Computed properties of Sc2PtAl4Pb2 (I4/mmm)

Sc2PtAl4Pb2 was derived from Sc2NiAl4Ge2 (I4/mmm; itself a constructed crystal) by replacing Ni by Pt, then replacing Ge by Pb.

We optimised the atoms and lattice with plane-wave r2SCAN in VASP, keeping the symmetry. For comparison we relaxed it with PBEsol (GPAW) and the machine-learned potential SevenNet-0.

Computing times, on virtual CPUs of a shared Intel Xeon server
Method | k-points | One run
r2SCAN (VASP) | 7×7×7 | not given
r2SCAN (GPAW) | 7×7×7 | 9.7 min on 8 CPUs
PBEsol (GPAW) | 7×7×7 | 3 min on 8 CPUs
OFR2 (VASP) | 7×7×7 | not given
TPSS (VASP) | 7×7×7 | not given
SevenNet-0 | n/a | under 1 s on 1 CPU
One run is the wall time to compute the 9-atom cell from scratch, at fixed geometry with those k-points, plus any analysis of its bands, orbitals and charges, which differs between methods.

The density of states is a broadened average over interpolated bands, and can be 20% or more from the value at the Fermi level itself.

The crystal is tetragonal (I4/mmm). Its primitive cell in extended XYZ format, in Å:
9
Lattice="0 -4.3269 0 -4.3269 0 0 2.1635 -2.1635 -9.7943" pbc="T T T"
Al -2.163 -4.327 -8.434
Al 0 -2.163 -1.36
Al 0 -2.163 -8.434
Al -2.163 -4.327 -1.36
Sc -2.163 -2.163 -6.408
Sc 0 -4.327 -3.386
Pt 0 0 0
Pb -2.163 -2.163 -3.476
Pb 0 -4.327 -6.319

At 0 K, SevenNet-0 finds almost no stiffness against one strain.

Property | Method and value
Formation energy (eV/atom) | r2SCAN gives −0.563, PBEsol gives −0.510, SevenNet-0 gives −0.558
Volume per atom (Å³) | r2SCAN gives 20.37, PBEsol gives 20.08, SevenNet-0 gives 20.47
Density of states at E_F (states/eV per atom) | r2SCAN gives 0.36, PBEsol gives 0.38

It has no band gap in r2SCAN.